Relaxed structures: Imma Zn2SnO4(011) [spinel (111)] on P63/mmc MoTe2(0001)

2 cells of Zn2SnO4(011) on 6 of MoTe2(0001), with [100] along [1-100]; the film is strained by +2.6% and −0.3% in the plane and −0.7% along its normal. The learned potential PET-MAD placed the film on the substrate, for up to three pairs of terminations. DFT then relaxed up to 6 Å on each side of the interface, with the rest of the substrate held and the rest of the film rigid, and the same atoms of each slab alone.

The interface (24 Mo, 80 O, 20 Sn, 48 Te and 40 Zn atoms), relaxed in r2SCAN+rVV10:
212
Lattice="0 6.1415 0 -10.6375 0 0 0 0 67.2" pbc="T T F"
Te -8.87 1.024 7.377
Te -5.324 1.024 7.377
Te -1.778 1.024 7.377
Te -7.097 4.094 7.377
Te -3.551 4.094 7.377
Te -0.005 4.094 7.377
Mo -7.099 2.048 9.167
Mo -3.553 2.048 9.167
Mo -0.007 2.048 9.167
Mo -8.871 5.119 9.167
Mo -5.326 5.119 9.167
Mo -1.78 5.119 9.167
Te -8.87 1.024 10.961
Te -5.325 1.024 10.961
Te -1.779 1.024 10.961
Te -7.098 4.094 10.961
Te -3.552 4.094 10.961
Te -0.006 4.094 10.961
Te -7.092 2.047 14.439
Te -3.546 2.047 14.439
Te 0 2.047 14.439
Te -8.865 5.118 14.439
Te -5.319 5.118 14.439
Te -1.773 5.118 14.439
Mo -8.865 1.024 16.234
Mo -5.319 1.024 16.234
Mo -1.773 1.024 16.234
Mo -7.092 4.094 16.234
Mo -3.546 4.094 16.234
Mo 0 4.094 16.234
Te -7.092 2.047 18.029
Te -3.546 2.047 18.029
Te 0 2.047 18.029
Te -8.865 5.118 18.029
Te -5.319 5.118 18.029
Te -1.773 5.118 18.029
Te -8.865 1.024 21.558
Te -5.319 1.024 21.558
Te -1.773 1.024 21.558
Te -7.092 4.094 21.558
Te -3.546 4.094 21.558
Te 0 4.094 21.558
Mo -7.092 2.047 23.354
Mo -3.546 2.047 23.354
Mo 0 2.047 23.354
Mo -8.865 5.118 23.354
Mo -5.319 5.118 23.354
Mo -1.773 5.118 23.354
Te -8.865 1.024 25.149
Te -5.319 1.024 25.149
Te -1.773 1.024 25.149
Te -7.092 4.094 25.149
Te -3.546 4.094 25.149
Te 0 4.094 25.149
Te -10.555 2.103 28.621
Te -7.009 2.11 28.63
Te -3.465 2.11 28.628
Te -8.784 5.181 28.628
Te -5.236 5.174 28.621
Te -1.69 5.18 28.63
Mo -8.784 1.091 30.421
Mo -5.234 1.07 30.414
Mo -1.688 1.094 30.419
Mo -10.552 4.141 30.414
Mo -7.006 4.165 30.419
Mo -3.466 4.162 30.421
Te -10.554 2.105 32.23
Te -6.995 2.116 32.191
Te -3.471 2.115 32.196
Te -8.79 5.186 32.196
Te -5.235 5.176 32.231
Te -1.676 5.186 32.191
O -2.823 0.51 34.836
O -7.663 0.561 34.836
O -8.141 3.581 34.836
O -2.343 3.633 34.836
Zn -2.111 2.001 35.647
Zn -7.429 5.072 35.648
Sn -8.34 2.001 35.919
Sn -3.021 5.072 35.919
Zn -5.056 1.971 37.073
Zn -10.376 5.042 37.073
O -9.494 0.626 37.216
O -4.175 3.698 37.216
O -4.178 0.281 37.31
O -9.497 3.352 37.309
O -6.935 2.023 37.409
O -1.617 5.094 37.41
O -1.563 1.99 37.531
O -6.882 5.061 37.532
Sn -10.426 1.972 38.527
Sn -5.107 5.042 38.526
Zn -2.461 0.438 38.611
Zn -7.749 0.481 38.601
Zn -7.78 3.508 38.611
Zn -2.43 3.552 38.601
O -8.715 1.967 39.659
O -3.396 5.037 39.659
O -6.008 0.323 39.816
O -0.693 0.567 39.814
O -3.22 1.989 39.792
O -0.689 3.394 39.816
O -6.011 3.638 39.814
O -8.539 5.06 39.792
Zn -5.055 1.978 40.513
Zn -10.374 5.049 40.513
Sn -1.622 1.985 41.077
Sn -6.941 5.056 41.077
Zn -8.823 1.992 41.641
Zn -3.504 5.063 41.641
O -7.846 0.332 42.332
O -2.528 0.564 42.333
O -2.527 3.402 42.332
O -7.847 3.634 42.333
O -0.03 1.986 42.359
O -5.349 5.057 42.359
O -5.16 1.988 42.49
O -10.479 5.059 42.49
Zn -6.096 0.45 43.588
Zn -0.777 0.45 43.588
Sn -3.437 1.984 43.589
Zn -6.096 3.521 43.588
Zn -0.778 3.521 43.588
Sn -8.755 5.055 43.589
O -1.713 1.983 44.688
O -7.032 5.053 44.688
O -9.664 0.334 44.844
O -4.348 0.567 44.845
O -6.845 1.984 44.817
O -4.345 3.405 44.844
O -9.666 3.637 44.845
O -1.526 5.055 44.817
Zn -8.688 1.978 45.536
Zn -3.369 5.049 45.536
Sn -5.255 1.985 46.1
Sn -10.574 5.056 46.1
Zn -1.818 1.992 46.664
Zn -7.137 5.063 46.664
O -0.841 0.332 47.355
O -6.161 0.564 47.357
O -3.663 1.986 47.383
O -6.16 3.402 47.355
O -0.842 3.634 47.357
O -8.981 5.057 47.383
O -8.793 1.988 47.514
O -3.474 5.059 47.514
Zn -9.729 0.45 48.612
Zn -4.41 0.45 48.611
Sn -7.069 1.984 48.612
Zn -9.729 3.521 48.611
Zn -4.41 3.521 48.612
Sn -1.751 5.055 48.612
O -5.346 1.983 49.711
O -0.027 5.053 49.711
O -10.477 1.984 49.84
O -5.158 5.055 49.84
O -2.659 0.334 49.867
O -7.98 0.567 49.869
O -7.978 3.405 49.867
O -2.661 3.637 49.869
Zn -1.683 1.978 50.56
Zn -7.001 5.049 50.56
Sn -8.887 1.985 51.124
Sn -3.569 5.056 51.124
Zn -5.451 1.992 51.688
Zn -0.132 5.063 51.688
O -4.474 0.332 52.379
O -9.793 0.564 52.38
O -7.295 1.986 52.407
O -9.792 3.402 52.379
O -4.474 3.634 52.38
O -1.976 5.057 52.407
O -1.788 1.988 52.537
O -7.107 5.059 52.537
Zn -8.042 0.45 53.635
Zn -2.724 0.45 53.636
Sn -0.065 1.984 53.636
Zn -8.043 3.521 53.636
Zn -2.724 3.521 53.635
Sn -5.383 5.055 53.636
O -8.987 1.953 54.734
O -3.667 5.024 54.727
O -3.445 1.993 54.845
O -6.302 0.316 54.899
O -1.005 0.589 54.876
O -0.98 3.379 54.903
O -6.319 3.656 54.863
O -8.767 5.06 54.858
Zn -5.325 1.992 55.423
Zn -0.011 5.061 55.437
Sn -1.899 1.984 56.192
Sn -7.205 5.043 56.194
Zn -9.131 1.786 56.694
Zn -3.824 4.857 56.687
O -2.891 0.407 57.287
O -5.434 2.156 57.31
O -8.202 3.478 57.293
O -0.105 5.227 57.34
O -0.312 1.933 57.483
O -5.627 5.004 57.496
O -8.133 0.226 57.56
O -2.833 3.294 57.559
Zn -1.198 0.16 58.514
Zn -6.498 3.22 58.539
Sn -3.898 1.716 58.559
Sn -9.198 4.772 58.585
Zn -6.427 0.033 58.999
Zn -1.096 3.063 59.028
O -2.16 1.517 59.599
O -7.452 4.597 59.609
O -5.453 1.428 59.78
O -0.084 4.429 59.812

The strained slab of Imma Zn2SnO4(011) [spinel (111)] alone (80 O, 20 Sn and 40 Zn atoms), relaxed in r2SCAN+rVV10:
140
Lattice="0 6.1415 0 -10.6375 0 0 0 0 38.4" pbc="T T F"
O -2.116 0.244 6.744
O -7.435 0.7 6.744
O -2.924 3.392 6.747
O -8.24 3.693 6.745
Zn -2.129 1.916 7.471
Zn -7.448 5.17 7.472
Sn -8.258 2.082 7.785
Sn -2.94 5.003 7.785
Zn -5.011 1.991 8.91
Zn -10.33 5.09 8.91
O -4.125 0.27 9.052
O -9.443 0.669 9.053
O -9.463 3.392 9.206
O -4.145 3.688 9.207
O -6.883 2.082 9.301
O -1.564 5.001 9.301
O -1.534 1.975 9.388
O -6.853 5.107 9.388
Sn -10.398 2 10.378
Sn -5.079 5.08 10.378
Zn -2.397 0.424 10.452
Zn -7.717 0.516 10.451
Zn -7.749 3.548 10.478
Zn -2.431 3.534 10.476
O -8.689 1.985 11.522
O -3.37 5.098 11.522
O -5.975 0.356 11.672
O -0.656 0.586 11.674
O -3.189 1.991 11.66
O -0.661 3.41 11.689
O -5.98 3.674 11.692
O -8.508 5.091 11.66
Zn -5.023 2.002 12.37
Zn -10.342 5.073 12.37
Sn -1.59 2.009 12.934
Sn -6.909 5.08 12.934
Zn -8.791 2.016 13.498
Zn -3.472 5.087 13.498
O -7.814 0.355 14.189
O -2.496 0.587 14.19
O -10.635 2.01 14.217
O -2.495 3.426 14.189
O -7.815 3.658 14.19
O -5.317 5.081 14.217
O -5.128 2.012 14.347
O -10.447 5.082 14.347
Zn -6.064 0.474 15.446
Zn -0.745 0.474 15.445
Sn -3.405 2.008 15.446
Zn -6.064 3.545 15.445
Zn -0.746 3.545 15.446
Sn -8.723 5.079 15.446
O -1.681 2.006 16.545
O -7 5.077 16.545
O -9.632 0.358 16.701
O -4.315 0.591 16.702
O -6.812 2.008 16.674
O -4.313 3.428 16.701
O -9.634 3.661 16.702
O -1.494 5.079 16.674
Zn -8.656 2.002 17.393
Zn -3.337 5.073 17.393
Sn -5.223 2.009 17.957
Sn -10.541 5.08 17.957
Zn -1.786 2.016 18.521
Zn -7.105 5.087 18.521
O -0.809 0.355 19.213
O -6.129 0.587 19.214
O -3.63 2.01 19.24
O -6.128 3.426 19.213
O -0.81 3.658 19.214
O -8.949 5.081 19.24
O -8.761 2.012 19.371
O -3.442 5.082 19.371
Zn -9.697 0.474 20.469
Zn -4.378 0.474 20.469
Sn -7.037 2.008 20.47
Zn -9.696 3.545 20.469
Zn -4.378 3.545 20.469
Sn -1.718 5.079 20.47
O -5.314 2.006 21.568
O -10.632 5.077 21.568
O -2.627 0.358 21.725
O -7.948 0.591 21.726
O -10.445 2.008 21.698
O -7.946 3.428 21.725
O -2.629 3.661 21.726
O -5.126 5.079 21.698
Zn -1.651 2.002 22.417
Zn -6.969 5.073 22.417
Sn -8.855 2.009 22.981
Sn -3.537 5.08 22.981
Zn -5.419 2.016 23.545
Zn -0.1 5.087 23.545
O -4.441 0.355 24.236
O -9.761 0.587 24.238
O -9.76 3.426 24.236
O -4.442 3.658 24.238
O -7.263 2.01 24.264
O -1.944 5.081 24.264
O -1.756 2.012 24.394
O -7.075 5.082 24.394
Zn -8.01 0.474 25.492
Zn -2.692 0.474 25.493
Sn -0.032 2.008 25.493
Zn -8.011 3.545 25.493
Zn -2.692 3.545 25.492
Sn -5.351 5.079 25.493
O -8.955 1.977 26.592
O -3.634 5.048 26.584
O -0.973 0.613 26.733
O -3.412 2.017 26.702
O -6.287 3.679 26.721
O -8.735 5.083 26.715
O -6.27 0.34 26.756
O -0.948 3.403 26.76
Zn -5.293 2.015 27.28
Zn -10.616 5.085 27.294
Sn -1.866 2.007 28.049
Sn -7.173 5.066 28.051
Zn -3.792 4.881 28.544
Zn -9.099 1.81 28.552
O -2.859 0.431 29.144
O -8.17 3.502 29.15
O -5.401 2.18 29.167
O -0.073 5.251 29.197
O -0.28 1.957 29.34
O -8.101 0.249 29.417
O -2.801 3.318 29.416
O -5.595 5.027 29.353
Zn -1.166 0.184 30.372
Sn -3.866 1.74 30.417
Zn -6.466 3.243 30.396
Sn -9.166 4.796 30.442
Zn -6.394 0.057 30.856
Zn -1.064 3.087 30.885
O -2.128 1.54 31.456
O -7.42 4.621 31.467
O -5.421 1.452 31.637
O -0.052 4.453 31.669

The interface (24 Mo, 80 O, 20 Sn, 48 Te and 40 Zn atoms), relaxed in r2SCAN+rVV10:
212
Lattice="0 6.1415 0 -10.6375 0 0 0 0 67.2" pbc="T T F"
Te -8.87 1.024 7.306
Te -5.324 1.024 7.306
Te -1.778 1.024 7.306
Te -7.097 4.094 7.306
Te -3.551 4.094 7.306
Te -0.005 4.094 7.306
Mo -7.099 2.048 9.096
Mo -3.553 2.048 9.096
Mo -0.007 2.048 9.096
Mo -8.871 5.119 9.096
Mo -5.326 5.119 9.096
Mo -1.78 5.119 9.096
Te -8.87 1.024 10.89
Te -5.325 1.024 10.89
Te -1.779 1.024 10.89
Te -7.098 4.094 10.89
Te -3.552 4.094 10.89
Te -0.006 4.094 10.89
Te -7.092 2.047 14.368
Te -3.546 2.047 14.368
Te 0 2.047 14.368
Te -8.865 5.118 14.368
Te -5.319 5.118 14.368
Te -1.773 5.118 14.368
Mo -8.865 1.024 16.163
Mo -5.319 1.024 16.163
Mo -1.773 1.024 16.163
Mo -7.092 4.094 16.163
Mo -3.546 4.094 16.163
Mo 0 4.094 16.163
Te -7.092 2.047 17.958
Te -3.546 2.047 17.958
Te 0 2.047 17.958
Te -8.865 5.118 17.958
Te -5.319 5.118 17.958
Te -1.773 5.118 17.958
Te -8.865 1.024 21.487
Te -5.319 1.024 21.487
Te -1.773 1.024 21.487
Te -7.092 4.094 21.487
Te -3.546 4.094 21.487
Te 0 4.094 21.487
Mo -7.092 2.047 23.283
Mo -3.546 2.047 23.283
Mo 0 2.047 23.283
Mo -8.865 5.118 23.283
Mo -5.319 5.118 23.283
Mo -1.773 5.118 23.283
Te -8.865 1.024 25.078
Te -5.319 1.024 25.078
Te -1.773 1.024 25.078
Te -7.092 4.094 25.078
Te -3.546 4.094 25.078
Te 0 4.094 25.078
Te -10.616 1.941 28.568
Te -7.074 1.948 28.556
Te -3.523 1.945 28.561
Te -8.841 5.016 28.561
Te -5.297 5.012 28.568
Te -1.755 5.019 28.556
Mo -5.305 0.93 30.346
Mo -10.624 4 30.346
Mo -8.831 0.916 30.358
Mo -1.758 0.913 30.36
Mo -7.077 3.984 30.359
Mo -3.513 3.987 30.358
Te -10.61 1.945 32.121
Te -3.532 1.935 32.139
Te -8.851 5.006 32.139
Te -5.291 5.016 32.121
Te -7.067 1.94 32.164
Te -1.748 5.011 32.164
O -9.303 0.865 34.786
O -1.804 1.777 34.832
O -3.984 3.94 34.787
O -7.127 4.841 34.834
Zn -0.333 0.961 35.567
Zn -5.652 4.03 35.567
Sn -7.825 0.201 35.829
Sn -2.506 3.275 35.83
Zn -4.297 0.402 37.016
Zn -9.616 3.473 37.016
O -6.216 0.498 37.12
O -0.897 3.569 37.121
O -8.633 1.864 37.336
O -3.389 2.087 37.331
O -3.313 4.935 37.337
O -8.708 5.157 37.333
O -0.632 0.518 37.482
O -5.951 3.588 37.482
Zn -6.912 2.009 38.447
Zn -1.593 5.08 38.448
Sn -9.548 0.474 38.568
Zn -1.614 1.995 38.55
Sn -4.229 3.544 38.568
Zn -6.933 5.065 38.55
O -7.811 0.447 39.629
O -2.493 3.518 39.629
O -2.368 0.451 39.756
O -10.496 1.886 39.797
O -5.178 2.108 39.773
O -7.686 3.521 39.756
O -5.177 4.957 39.797
O -10.496 5.179 39.773
Zn -4.216 0.445 40.478
Zn -9.534 3.516 40.478
Sn -0.783 0.452 41.042
Sn -6.102 3.522 41.042
Zn -7.984 0.459 41.606
Zn -2.665 3.53 41.606
O -9.828 0.453 42.325
O -1.688 1.869 42.297
O -7.007 2.101 42.298
O -4.509 3.524 42.325
O -7.006 4.94 42.297
O -1.689 5.172 42.298
O -4.321 0.455 42.455
O -9.64 3.525 42.455
Sn -2.597 0.451 43.554
Zn -10.576 1.988 43.554
Zn -5.256 1.988 43.553
Sn -7.916 3.522 43.554
Zn -10.575 5.058 43.553
Zn -5.257 5.058 43.554
O -0.874 0.449 44.653
O -6.192 3.52 44.653
O -6.005 0.451 44.782
O -3.506 1.871 44.809
O -8.827 2.104 44.811
O -0.686 3.522 44.782
O -8.824 4.942 44.809
O -3.508 5.175 44.811
Zn -7.848 0.445 45.502
Zn -2.53 3.516 45.502
Sn -4.415 0.452 46.066
Sn -9.734 3.522 46.066
Zn -0.979 0.459 46.63
Zn -6.297 3.53 46.63
O -2.823 0.453 47.349
O -5.32 1.869 47.321
O -0.003 2.101 47.322
O -8.142 3.524 47.349
O -0.002 4.94 47.321
O -5.321 5.172 47.322
O -7.953 0.455 47.479
O -2.635 3.525 47.479
Sn -6.23 0.451 48.578
Zn -8.889 1.988 48.577
Zn -3.571 1.988 48.578
Sn -0.911 3.522 48.578
Zn -8.89 5.058 48.578
Zn -3.57 5.058 48.577
O -4.506 0.449 49.677
O -9.825 3.52 49.677
O -9.638 0.451 49.806
O -7.138 1.871 49.833
O -1.822 2.104 49.834
O -4.319 3.522 49.806
O -1.819 4.942 49.833
O -7.141 5.175 49.834
Zn -0.843 0.445 50.525
Zn -6.162 3.516 50.525
Sn -8.048 0.452 51.089
Sn -2.729 3.522 51.089
Zn -4.611 0.459 51.653
Zn -9.93 3.53 51.653
O -8.953 1.869 52.344
O -3.635 2.101 52.346
O -3.634 4.94 52.344
O -8.954 5.172 52.346
O -6.456 0.453 52.372
O -1.137 3.524 52.372
O -0.949 0.455 52.502
O -6.267 3.525 52.502
Sn -9.862 0.451 53.601
Zn -7.203 1.988 53.601
Zn -1.884 1.988 53.6
Sn -4.544 3.522 53.601
Zn -7.203 5.058 53.6
Zn -1.885 5.058 53.601
O -8.14 0.477 54.688
O -2.822 3.549 54.688
O -2.625 0.432 54.823
O -0.156 1.849 54.842
O -7.943 3.503 54.822
O -5.474 4.92 54.842
O -5.463 2.11 54.864
O -0.145 5.181 54.864
Zn -4.492 0.442 55.458
Zn -9.811 3.513 55.455
Sn -1.059 0.44 56.144
Sn -6.377 3.511 56.143
Zn -8.26 0.65 56.644
Zn -2.941 3.722 56.644
O -2.026 2.025 57.224
O -7.344 5.095 57.225
O -4.597 0.4 57.386
O -10.081 0.532 57.4
O -9.912 3.469 57.383
O -4.762 3.603 57.399
O -7.309 2.229 57.523
O -1.991 5.301 57.523
Zn -0.298 2.244 58.4
Zn -5.615 5.313 58.401
Sn -2.971 0.762 58.583
Sn -8.289 3.833 58.583
Zn -5.447 2.485 58.996
Zn -0.123 5.562 59.003
O -6.505 4.016 59.548
O -1.188 0.948 59.55
O -4.323 1.302 59.881
O -9.642 4.372 59.882

The strained slab of Imma Zn2SnO4(011) [spinel (111)] alone (80 O, 20 Sn and 40 Zn atoms), relaxed in r2SCAN+rVV10:
140
Lattice="0 6.1415 0 -10.6375 0 0 0 0 38.4" pbc="T T F"
O -9.295 0.864 6.657
O -1.871 1.661 6.727
O -3.974 3.933 6.655
O -7.181 4.744 6.722
Zn -0.328 0.958 7.396
Zn -5.644 4.034 7.397
Sn -7.859 0.121 7.682
Sn -2.54 3.187 7.681
Zn -4.318 0.36 8.872
Zn -9.637 3.431 8.872
O -6.241 0.469 8.954
O -0.922 3.538 8.951
O -8.646 1.841 9.217
O -3.418 2.048 9.213
O -3.328 4.912 9.217
O -8.736 5.118 9.211
O -0.636 0.498 9.346
O -5.955 3.569 9.345
Zn -6.919 1.988 10.288
Zn -1.601 5.058 10.287
Sn -9.558 0.451 10.434
Zn -1.628 1.962 10.409
Sn -4.239 3.523 10.434
Zn -6.946 5.033 10.408
O -7.816 0.418 11.489
O -2.497 3.489 11.489
O -2.376 0.423 11.623
O -5.188 2.082 11.638
O -7.694 3.494 11.623
O -10.507 5.152 11.638
O -10.505 1.862 11.667
O -5.187 4.933 11.667
Zn -4.223 0.418 12.338
Zn -9.542 3.489 12.338
Sn -0.79 0.425 12.902
Sn -6.109 3.495 12.902
Zn -7.991 0.432 13.466
Zn -2.672 3.502 13.466
O -9.835 0.426 14.184
O -1.695 1.842 14.157
O -7.015 2.074 14.158
O -4.517 3.497 14.184
O -7.014 4.913 14.157
O -1.696 5.145 14.158
O -4.328 0.428 14.315
O -9.647 3.498 14.315
Sn -2.605 0.424 15.414
Zn -10.583 1.96 15.413
Zn -5.264 1.96 15.413
Sn -7.923 3.495 15.414
Zn -10.583 5.031 15.413
Zn -5.264 5.031 15.413
O -0.881 0.422 16.512
O -6.2 3.493 16.512
O -6.013 0.424 16.642
O -0.694 3.495 16.642
O -3.513 1.844 16.669
O -8.834 2.077 16.67
O -8.832 4.915 16.669
O -3.515 5.148 16.67
Zn -7.856 0.418 17.361
Zn -2.537 3.489 17.361
Sn -4.423 0.425 17.925
Sn -9.742 3.495 17.925
Zn -0.986 0.432 18.489
Zn -6.305 3.502 18.489
O -2.83 0.426 19.208
O -5.328 1.842 19.18
O -0.01 2.074 19.182
O -8.149 3.497 19.208
O -0.009 4.913 19.18
O -5.329 5.145 19.182
O -7.961 0.428 19.338
O -2.642 3.498 19.338
Sn -6.237 0.424 20.437
Zn -8.896 1.96 20.436
Zn -3.578 1.96 20.437
Sn -0.919 3.495 20.437
Zn -8.897 5.031 20.437
Zn -3.578 5.031 20.436
O -4.514 0.422 21.536
O -9.832 3.493 21.536
O -9.645 0.424 21.665
O -7.146 1.844 21.692
O -1.829 2.077 21.694
O -4.326 3.495 21.665
O -1.827 4.915 21.692
O -7.148 5.148 21.694
Zn -0.851 0.418 22.385
Zn -6.17 3.489 22.385
Sn -8.055 0.425 22.949
Sn -2.737 3.495 22.949
Zn -4.619 0.432 23.513
Zn -9.937 3.502 23.513
O -6.463 0.426 24.232
O -8.96 1.842 24.204
O -3.642 2.074 24.205
O -1.144 3.497 24.232
O -3.641 4.913 24.204
O -8.961 5.145 24.205
O -0.956 0.428 24.362
O -6.275 3.498 24.362
Sn -9.87 0.424 25.461
Zn -7.211 1.96 25.461
Zn -1.891 1.96 25.46
Sn -4.551 3.495 25.461
Zn -7.21 5.031 25.46
Zn -1.892 5.031 25.461
O -8.148 0.45 26.547
O -2.829 3.521 26.547
O -2.633 0.405 26.682
O -0.163 1.822 26.701
O -5.471 2.083 26.723
O -7.951 3.476 26.682
O -5.482 4.893 26.701
O -0.152 5.154 26.723
Zn -4.499 0.415 27.317
Zn -9.818 3.486 27.315
Sn -1.066 0.413 28.003
Sn -6.385 3.484 28.003
Zn -8.268 0.623 28.504
Zn -2.949 3.695 28.504
O -2.034 1.998 29.084
O -7.352 5.068 29.084
O -4.604 0.372 29.245
O -9.92 3.442 29.243
O -10.088 0.505 29.259
O -4.769 3.576 29.259
O -7.316 2.202 29.382
O -1.998 5.274 29.383
Zn -0.306 2.217 30.26
Zn -5.623 5.286 30.26
Sn -2.978 0.735 30.442
Sn -8.297 3.806 30.442
Zn -5.454 2.458 30.855
Zn -0.13 5.535 30.862
O -1.195 0.921 31.41
O -6.512 3.989 31.407
O -4.33 1.275 31.741
O -9.649 4.345 31.741

The interface (24 Mo, 80 O, 20 Sn, 48 Te and 40 Zn atoms), relaxed in r2SCAN+rVV10:
212
Lattice="0 6.1415 0 -10.6375 0 0 0 0 67.2" pbc="T T F"
Te -8.87 1.024 7.397
Te -5.324 1.024 7.397
Te -1.778 1.024 7.397
Te -7.097 4.094 7.397
Te -3.551 4.094 7.397
Te -0.005 4.094 7.397
Mo -7.099 2.048 9.186
Mo -3.553 2.048 9.186
Mo -0.007 2.048 9.186
Mo -8.871 5.119 9.186
Mo -5.326 5.119 9.186
Mo -1.78 5.119 9.186
Te -8.87 1.024 10.98
Te -5.325 1.024 10.98
Te -1.779 1.024 10.98
Te -7.098 4.094 10.98
Te -3.552 4.094 10.98
Te -0.006 4.094 10.98
Te -7.092 2.047 14.458
Te -3.546 2.047 14.458
Te 0 2.047 14.458
Te -8.865 5.118 14.458
Te -5.319 5.118 14.458
Te -1.773 5.118 14.458
Mo -8.865 1.024 16.253
Mo -5.319 1.024 16.253
Mo -1.773 1.024 16.253
Mo -7.092 4.094 16.253
Mo -3.546 4.094 16.253
Mo 0 4.094 16.253
Te -7.092 2.047 18.049
Te -3.546 2.047 18.049
Te 0 2.047 18.049
Te -8.865 5.118 18.049
Te -5.319 5.118 18.049
Te -1.773 5.118 18.049
Te -8.865 1.024 21.578
Te -5.319 1.024 21.578
Te -1.773 1.024 21.578
Te -7.092 4.094 21.578
Te -3.546 4.094 21.578
Te 0 4.094 21.578
Mo -7.092 2.047 23.373
Mo -3.546 2.047 23.373
Mo 0 2.047 23.373
Mo -8.865 5.118 23.373
Mo -5.319 5.118 23.373
Mo -1.773 5.118 23.373
Te -8.865 1.024 25.168
Te -5.319 1.024 25.168
Te -1.773 1.024 25.168
Te -7.092 4.094 25.168
Te -3.546 4.094 25.168
Te 0 4.094 25.168
Te -7.136 2.073 28.679
Te -3.602 2.074 28.687
Te -0.054 2.073 28.695
Te -8.921 5.144 28.688
Te -5.373 5.143 28.695
Te -1.818 5.144 28.679
Mo -1.837 1.039 30.482
Mo -8.9 1.056 30.478
Mo -5.375 1.053 30.491
Mo -7.156 4.11 30.482
Mo -3.581 4.127 30.478
Mo -0.056 4.124 30.491
Te -0.054 2.052 32.25
Te -5.373 5.123 32.25
Te -7.138 2.075 32.285
Te -3.604 2.089 32.263
Te -1.82 5.146 32.285
Te -8.923 5.159 32.263
O -3.817 0.133 34.731
O -9.13 3.195 34.733
O -1.659 2.881 35.033
O -6.979 5.951 35.031
Zn -2.688 1.322 35.63
Zn -8.006 4.391 35.629
Sn -10.52 2.666 36.012
Sn -5.202 5.738 36.01
Zn -7.875 1.101 36.186
Zn -2.555 4.172 36.188
O -0.88 1.069 37.049
O -6.197 4.141 37.049
O -8.904 2.309 37.215
O -3.398 2.449 37.195
O -3.585 5.382 37.213
O -8.718 5.518 37.194
O -6.138 0.866 37.359
O -0.819 3.936 37.359
Zn -5.226 2.561 37.944
Zn -10.545 5.631 37.944
Sn -1.788 2.36 38.455
Sn -7.107 5.431 38.454
Zn -8.983 2.358 39.148
Zn -3.664 5.429 39.146
O -2.699 0.96 39.729
O -8.018 4.031 39.729
O -8.005 0.693 39.753
O -0.221 2.348 39.764
O -2.687 3.764 39.752
O -5.539 5.419 39.763
O -5.337 2.397 39.905
O -0.018 5.468 39.905
Zn -6.279 0.834 40.994
Zn -0.959 0.833 40.993
Sn -3.619 2.368 40.994
Zn -6.278 3.904 40.993
Zn -0.96 3.904 40.994
Sn -8.938 5.439 40.994
O -1.895 2.366 42.093
O -7.214 5.437 42.093
O -9.846 0.717 42.249
O -7.027 2.368 42.222
O -4.527 3.788 42.249
O -1.708 5.439 42.222
O -4.53 0.95 42.251
O -9.848 4.021 42.251
Zn -8.87 2.362 42.941
Zn -3.551 5.433 42.941
Sn -5.437 2.368 43.505
Sn -0.118 5.439 43.505
Zn -2 2.375 44.07
Zn -7.319 5.446 44.07
O -1.023 0.715 44.761
O -6.343 0.947 44.762
O -3.845 2.37 44.788
O -6.342 3.786 44.761
O -1.024 4.018 44.762
O -9.163 5.44 44.788
O -8.975 2.372 44.919
O -3.656 5.442 44.919
Zn -9.911 0.834 46.017
Zn -4.592 0.833 46.017
Sn -7.252 2.368 46.017
Zn -9.911 3.904 46.017
Zn -4.593 3.904 46.017
Sn -1.933 5.439 46.017
O -5.528 2.366 47.116
O -0.209 5.437 47.116
O -0.022 2.368 47.246
O -5.341 5.439 47.246
O -2.841 0.717 47.273
O -8.162 0.95 47.274
O -8.16 3.788 47.273
O -2.843 4.021 47.274
Zn -1.865 2.362 47.965
Zn -7.184 5.433 47.965
Sn -9.069 2.368 48.529
Sn -3.751 5.439 48.529
Zn -5.633 2.375 49.093
Zn -0.314 5.446 49.093
O -4.656 0.715 49.784
O -9.975 0.947 49.785
O -7.477 2.37 49.812
O -9.975 3.786 49.784
O -4.657 4.018 49.785
O -2.159 5.44 49.812
O -1.97 2.372 49.942
O -7.289 5.442 49.942
Zn -8.224 0.833 51.04
Zn -2.906 0.834 51.041
Sn -0.247 2.368 51.041
Zn -8.225 3.904 51.041
Zn -2.906 3.904 51.04
Sn -5.565 5.439 51.041
O -9.16 2.366 52.14
O -3.842 5.437 52.14
O -6.474 0.717 52.296
O -1.157 0.95 52.298
O -3.654 2.368 52.269
O -1.155 3.788 52.296
O -6.476 4.021 52.298
O -8.973 5.439 52.269
Zn -5.497 2.362 52.989
Zn -0.179 5.433 52.989
Sn -2.065 2.368 53.553
Sn -7.383 5.439 53.553
Zn -9.265 2.375 54.117
Zn -3.947 5.446 54.117
O -8.316 0.724 54.813
O -2.997 0.947 54.818
O -0.462 2.355 54.827
O -2.994 3.775 54.793
O -8.31 4.035 54.802
O -5.781 5.454 54.831
O -5.602 2.35 54.964
O -0.276 5.464 54.963
Zn -1.251 0.789 56.042
Zn -6.572 0.88 56.04
Zn -6.541 3.913 56.016
Zn -1.222 3.899 56.007
Sn -3.892 2.368 56.109
Sn -9.207 5.45 56.112
O -2.116 2.34 57.101
O -7.431 5.473 57.109
O -7.404 2.439 57.192
O -2.084 5.365 57.184
O -4.831 3.763 57.283
O -10.147 4.056 57.283
O -10.168 0.639 57.439
O -4.852 1.032 57.431
Zn -9.274 2.361 57.596
Zn -3.954 5.459 57.6
Sn -6.022 2.448 58.711
Sn -0.711 5.356 58.706
Zn -1.528 2.266 59.018
Zn -6.851 5.535 59.023
O -0.729 3.739 59.747
O -1.541 0.596 59.752
O -6.848 1.061 59.761
O -6.05 4.061 59.759
